Relaxed structures from a DFT study of these cases:
- a 2-atom Sn cluster on monolayer MoS2
- a single Sn adatom on monolayer MoS2
- a 3-atom Sn cluster on monolayer MoS2
- a 4-atom Sn cluster on monolayer MoS2
- a 5-atom Sn cluster on monolayer MoS2
- a 6-atom Sn cluster on monolayer MoS2

They can include metastable forms and reference structures, such as a clean host or a free molecule. Learned potentials proposed many of the starting structures, and made any amorphous part.

A slab (Mo16S32Sn6), relaxed in r2SCAN+rVV10:
54
Lattice="12.6896 0 0 6.3448 10.9895 0 0 0 21.6" pbc="T T F"
S 1.587 0.918 1.995
S 4.758 0.914 2
S 7.929 0.912 1.996
S 11.103 0.918 1.998
S 3.173 3.665 1.994
S 6.345 3.66 1.989
S 9.52 3.667 2.001
S 12.686 3.666 1.994
S 4.747 6.41 1.987
S 7.94 6.414 1.992
S 11.103 6.412 2.005
S 14.275 6.413 2.001
S 9.515 9.15 2.01
S 6.345 9.158 2.003
S 12.686 9.157 2.004
S 15.862 9.153 1.994
Mo 9.518 -0.001 3.547
Mo 7.931 2.747 3.548
Mo 14.271 2.754 3.547
Mo 6.349 5.5 3.534
Mo 3.172 0.005 3.554
Mo 6.344 0 3.56
Mo 12.692 0.008 3.553
Mo 4.758 2.749 3.553
Mo 11.106 2.75 3.556
Mo 3.17 5.491 3.556
Mo 9.518 5.497 3.562
Mo 12.687 5.491 3.554
Mo 4.757 8.236 3.551
Mo 7.927 8.231 3.562
Mo 11.109 8.236 3.568
Mo 14.274 8.245 3.558
S 1.585 0.926 5.108
S 4.759 0.92 5.116
S 7.933 0.918 5.111
S 11.101 0.917 5.113
S 3.17 3.66 5.111
S 6.346 3.671 5.101
S 9.513 3.658 5.112
S 12.689 3.664 5.117
S 4.766 6.401 5.097
S 7.931 6.403 5.129
S 11.103 6.404 5.127
S 14.281 6.413 5.115
S 9.514 9.145 5.117
S 6.354 9.174 5.126
S 12.695 9.16 5.124
S 15.859 9.154 5.113
Sn 4.671 5.766 7.795
Sn 7.019 9.873 7.776
Sn 9.458 8.262 7.931
Sn 14.999 7.445 8.087
Sn 7.107 6.978 8.876
Sn 17.397 8.604 8.998

A slab (Mo16S32Sn6), relaxed in r2SCAN+rVV10:
54
Lattice="12.6896 0 0 6.3448 10.9895 0 0 0 21.6" pbc="T T F"
S 1.587 0.917 2.001
S 4.759 0.918 2.002
S 7.93 0.917 2.001
S 11.104 0.917 1.996
S 3.172 3.662 2.006
S 6.344 3.664 2.005
S 9.516 3.664 2.001
S 12.692 3.663 1.999
S 4.758 6.408 2.002
S 7.931 6.408 1.999
S 11.103 6.409 1.999
S 14.277 6.408 1.999
S 6.345 9.159 1.994
S 9.52 9.159 1.995
S 12.689 9.159 1.997
S 15.861 9.158 1.997
Mo 7.935 8.242 3.549
Mo 0 0.001 3.554
Mo 6.345 -0.001 3.556
Mo 9.516 0 3.552
Mo 4.758 2.747 3.561
Mo 7.932 2.747 3.559
Mo 14.274 2.747 3.56
Mo 11.105 2.751 3.552
Mo 3.171 5.495 3.559
Mo 6.345 5.496 3.559
Mo 9.517 5.495 3.557
Mo 12.69 5.495 3.553
Mo 4.758 8.241 3.552
Mo 11.103 8.242 3.552
Mo 14.273 8.24 3.551
Mo 9.518 10.987 3.554
S 1.587 0.912 5.117
S 4.758 0.913 5.114
S 7.932 0.914 5.114
S 11.101 0.92 5.103
S 3.171 3.663 5.117
S 6.346 3.664 5.115
S 9.52 3.664 5.114
S 12.688 3.666 5.114
S 4.758 6.413 5.116
S 7.933 6.415 5.114
S 11.104 6.412 5.111
S 14.273 6.412 5.112
S 6.348 9.155 5.096
S 9.518 9.156 5.111
S 12.689 9.156 5.11
S 15.859 9.156 5.107
Sn 12.472 1.253 8.329
Sn 7.267 9.159 8.368
Sn 17.136 9.879 8.392
Sn 10.303 0.488 10.746
Sn 6.743 10.751 10.746
Sn 5.13 8.362 10.757

A slab (Mo16S32Sn6), relaxed in r2SCAN+rVV10:
54
Lattice="12.6896 0 0 6.3448 10.9895 0 0 0 21.6" pbc="T T F"
S 1.588 0.915 1.995
S 4.758 0.914 1.995
S 7.932 0.915 2
S 11.102 0.912 1.995
S 3.172 3.666 1.998
S 6.345 3.666 1.999
S 9.516 3.666 1.997
S 12.692 3.667 1.996
S 4.76 6.411 2.005
S 7.93 6.409 2
S 11.103 6.411 2.003
S 14.276 6.412 2.004
S 6.343 9.155 1.998
S 9.519 9.156 1.998
S 12.69 9.155 2.002
S 15.861 9.159 2.004
Mo 4.756 2.746 3.549
Mo 11.106 2.746 3.545
Mo 6.347 10.988 3.55
Mo 3.173 -0.001 3.553
Mo 9.519 0.002 3.559
Mo 1.586 2.747 3.552
Mo 7.931 2.75 3.554
Mo 3.173 5.495 3.558
Mo 6.347 5.495 3.561
Mo 9.515 5.496 3.558
Mo 12.689 5.494 3.558
Mo 4.76 8.244 3.558
Mo 7.932 8.243 3.552
Mo 11.102 8.241 3.559
Mo 14.276 8.243 3.56
Mo 12.687 10.988 3.553
S 1.586 0.916 5.108
S 4.757 0.916 5.11
S 7.927 0.918 5.109
S 11.109 0.919 5.108
S 3.172 3.66 5.111
S 6.34 3.659 5.111
S 9.521 3.66 5.106
S 12.69 3.66 5.111
S 4.758 6.411 5.117
S 7.932 6.415 5.114
S 11.102 6.409 5.117
S 14.276 6.41 5.115
S 6.348 9.16 5.112
S 9.515 9.159 5.112
S 12.688 9.159 5.116
S 15.863 9.16 5.117
Sn 9.35 0.666 8.131
Sn 8.204 4.121 8.11
Sn 10.408 2.942 9.532
Sn 7.219 1.886 9.626
Sn 9.345 0.999 11.44
Sn 8.365 3.909 11.406

A slab (Mo16S32Sn6, net moment 2 μB), relaxed in r2SCAN+rVV10:
54
Lattice="12.6896 0 0 6.3448 10.9895 0 0 0 21.6" pbc="T T F"
S 1.588 0.915 1.999
S 4.756 0.915 1.998
S 7.929 0.915 1.993
S 11.105 0.915 1.994
S 3.172 3.662 2.002
S 6.348 3.661 1.997
S 9.518 3.665 1.994
S 12.686 3.661 1.998
S 4.759 6.411 2.002
S 7.931 6.413 1.998
S 11.104 6.413 1.998
S 14.275 6.411 2.002
S 6.347 9.156 1.998
S 9.517 9.158 1.996
S 12.688 9.156 1.998
S 15.861 9.161 1.997
Mo 9.517 0.003 3.554
Mo 1.586 2.744 3.556
Mo 4.759 2.744 3.555
Mo 7.934 2.746 3.554
Mo 11.1 2.745 3.554
Mo 3.173 5.495 3.561
Mo 6.348 5.496 3.555
Mo 9.517 5.5 3.551
Mo 12.687 5.496 3.555
Mo 4.762 8.244 3.554
Mo 7.935 8.244 3.554
Mo 11.1 8.244 3.554
Mo 14.273 8.244 3.555
Mo 6.349 10.986 3.552
Mo 9.517 10.985 3.554
Mo 12.685 10.987 3.551
S 1.588 0.912 5.117
S 4.756 0.912 5.117
S 7.924 0.912 5.107
S 11.109 0.911 5.107
S 3.173 3.663 5.118
S 6.345 3.664 5.109
S 9.517 3.671 5.107
S 12.69 3.663 5.11
S 4.76 6.411 5.118
S 7.933 6.414 5.117
S 11.101 6.415 5.117
S 14.276 6.411 5.118
S 6.349 9.158 5.117
S 9.517 9.158 5.116
S 12.685 9.158 5.117
S 15.862 9.158 5.109
Sn 7.962 0.947 8.225
Sn 11.061 0.919 8.186
Sn 12.352 3.439 8.195
Sn 6.699 3.481 8.189
Sn 9.526 3.62 8.197
Sn 15.833 9.553 8.187

A slab (Mo16S32Sn6, net moment 1.9 μB), relaxed in PBEsol:
54
Lattice="12.5632 0 0 6.2816 10.8801 0 0 0 21.3849" pbc="T T F"
S 9.422 9.067 1.95
S 1.571 0.907 1.958
S 4.71 0.908 1.958
S 7.853 0.908 1.956
S 10.991 0.907 1.956
S 3.141 3.624 1.964
S 6.288 3.623 1.963
S 9.423 3.625 1.957
S 12.557 3.623 1.963
S 4.713 6.348 1.964
S 7.851 6.347 1.958
S 10.994 6.347 1.958
S 14.131 6.348 1.964
S 6.281 9.065 1.957
S 12.563 9.066 1.957
S 15.704 9.074 1.962
Mo 9.422 0.005 3.524
Mo 1.569 2.716 3.522
Mo 4.712 2.717 3.521
Mo 7.856 2.718 3.524
Mo 10.989 2.717 3.524
Mo 3.141 5.44 3.524
Mo 6.285 5.441 3.522
Mo 9.423 5.446 3.514
Mo 12.56 5.441 3.521
Mo 4.714 8.162 3.521
Mo 7.857 8.163 3.513
Mo 10.988 8.163 3.513
Mo 14.131 8.162 3.521
Mo 6.286 10.877 3.514
Mo 9.422 10.874 3.513
Mo 12.558 10.878 3.514
S 1.575 0.9 5.082
S 4.706 0.9 5.082
S 7.841 0.901 5.077
S 11.002 0.9 5.077
S 3.141 3.628 5.085
S 6.28 3.629 5.086
S 9.423 3.638 5.077
S 12.566 3.627 5.087
S 4.71 6.346 5.085
S 14.135 6.346 5.085
S 7.856 6.355 5.082
S 10.989 6.355 5.081
S 6.29 9.065 5.081
S 9.422 9.067 5.079
S 12.555 9.066 5.082
S 15.703 9.064 5.086
Sn 12.283 3.393 8.006
Sn 6.616 3.497 8.003
Sn 15.641 9.417 8.004
Sn 7.856 0.945 8.056
Sn 10.951 0.887 8.054
Sn 9.452 3.596 8.057

A slab (Mo16S32Sn6, net moment 2 μB), relaxed in rev-vdW-DF2:
54
Lattice="12.6803 0 0 6.3402 10.9815 0 0 0 21.5842" pbc="T T F"
S 1.588 0.914 1.983
S 4.752 0.914 1.983
S 7.924 0.914 1.976
S 11.097 0.915 1.977
S 3.17 3.66 1.987
S 6.344 3.658 1.984
S 9.511 3.662 1.977
S 12.675 3.657 1.985
S 4.755 6.406 1.987
S 7.925 6.409 1.983
S 11.096 6.409 1.983
S 14.265 6.406 1.988
S 6.343 9.149 1.983
S 12.678 9.149 1.983
S 9.51 9.151 1.98
S 15.85 9.156 1.983
Mo 9.51 5.495 3.547
Mo 6.344 10.979 3.547
Mo 12.676 10.979 3.547
Mo 9.51 0.006 3.551
Mo 1.584 2.741 3.552
Mo 4.756 2.742 3.553
Mo 7.931 2.743 3.551
Mo 11.09 2.742 3.554
Mo 3.17 5.491 3.559
Mo 6.344 5.492 3.552
Mo 12.677 5.492 3.552
Mo 4.758 8.239 3.552
Mo 7.932 8.239 3.553
Mo 11.089 8.24 3.552
Mo 14.262 8.239 3.553
Mo 9.51 10.974 3.552
S 1.586 0.91 5.126
S 4.753 0.91 5.126
S 7.918 0.911 5.118
S 11.103 0.909 5.12
S 3.17 3.66 5.129
S 6.342 3.661 5.117
S 9.509 3.67 5.12
S 12.681 3.66 5.118
S 4.756 6.406 5.128
S 7.929 6.409 5.126
S 11.092 6.41 5.126
S 14.264 6.406 5.129
S 6.345 9.152 5.126
S 9.511 9.152 5.129
S 12.675 9.152 5.126
S 15.851 9.152 5.118
Sn 12.387 3.436 8.133
Sn 6.662 3.519 8.12
Sn 15.801 9.498 8.118
Sn 7.906 0.931 8.208
Sn 11.058 0.898 8.237
Sn 9.527 3.64 8.231

A slab (Mo16S32Sn6), relaxed in PBEsol:
54
Lattice="12.5632 0 0 6.2816 10.8801 0 0 0 21.3849" pbc="T T F"
S 1.569 0.908 1.966
S 4.713 0.909 1.963
S 7.85 0.908 1.962
S 10.995 0.907 1.962
S 3.14 3.626 1.967
S 6.281 3.627 1.966
S 9.42 3.628 1.961
S 12.567 3.626 1.96
S 4.71 6.342 1.963
S 7.851 6.343 1.96
S 10.991 6.344 1.957
S 14.137 6.343 1.958
S 6.283 9.069 1.96
S 9.424 9.068 1.955
S 12.563 9.07 1.957
S 15.704 9.067 1.959
Mo 0 0.001 3.524
Mo 9.421 0 3.518
Mo 4.711 2.72 3.525
Mo 7.853 2.72 3.523
Mo 10.995 2.725 3.516
Mo 14.131 2.72 3.526
Mo 6.282 5.442 3.524
Mo 9.423 5.441 3.52
Mo 12.564 5.44 3.516
Mo 15.702 5.44 3.525
Mo 4.711 8.159 3.516
Mo 7.857 8.16 3.513
Mo 10.993 8.159 3.513
Mo 14.131 8.158 3.514
Mo 9.423 10.878 3.517
Mo 12.563 10.879 3.521
S 1.572 0.903 5.09
S 4.711 0.903 5.08
S 7.852 0.905 5.081
S 10.989 0.914 5.076
S 3.139 3.626 5.084
S 6.283 3.627 5.081
S 9.425 3.629 5.08
S 12.561 3.63 5.083
S 4.71 6.349 5.083
S 10.995 6.349 5.075
S 14.129 6.349 5.078
S 7.854 6.352 5.081
S 6.287 9.06 5.067
S 9.425 9.065 5.079
S 12.562 9.062 5.075
S 15.701 9.064 5.078
Sn 12.403 1.282 8.087
Sn 7.275 9.087 8.133
Sn 17.013 9.794 8.222
Sn 6.802 10.703 10.512
Sn 10.293 0.532 10.572
Sn 5.201 8.306 10.587

A slab (Mo16S32Sn6), relaxed in rev-vdW-DF2:
54
Lattice="12.6803 0 0 6.3402 10.9815 0 0 0 21.5842" pbc="T T F"
S 1.585 0.915 1.987
S 4.754 0.917 1.988
S 7.925 0.916 1.986
S 11.097 0.915 1.983
S 3.17 3.66 1.991
S 6.339 3.662 1.991
S 9.508 3.662 1.985
S 12.683 3.662 1.983
S 4.755 6.402 1.987
S 7.924 6.401 1.984
S 11.094 6.404 1.983
S 14.267 6.404 1.984
S 6.339 9.155 1.979
S 9.514 9.155 1.978
S 12.681 9.152 1.982
S 15.848 9.152 1.983
Mo 11.097 2.75 3.547
Mo 4.755 8.235 3.548
Mo 7.93 8.236 3.542
Mo 11.096 8.236 3.547
Mo 14.262 8.234 3.549
Mo 0 0.001 3.555
Mo 9.509 0 3.551
Mo 4.754 2.745 3.559
Mo 7.926 2.745 3.557
Mo 14.263 2.745 3.557
Mo 6.34 5.493 3.558
Mo 9.511 5.492 3.554
Mo 12.681 5.491 3.55
Mo 15.849 5.491 3.557
Mo 9.511 10.979 3.552
Mo 12.681 10.98 3.553
S 1.586 0.913 5.129
S 4.756 0.912 5.124
S 7.925 0.913 5.125
S 11.093 0.923 5.114
S 3.168 3.66 5.127
S 6.341 3.66 5.125
S 9.513 3.661 5.123
S 12.678 3.663 5.123
S 4.754 6.409 5.127
S 7.928 6.413 5.123
S 11.096 6.408 5.119
S 14.262 6.407 5.122
S 6.346 9.145 5.105
S 9.511 9.147 5.119
S 12.678 9.149 5.119
S 15.848 9.149 5.118
Sn 12.51 1.309 8.254
Sn 7.333 9.174 8.291
Sn 17.155 9.892 8.325
Sn 10.318 0.527 10.7
Sn 5.181 8.356 10.709
Sn 6.797 10.782 10.697
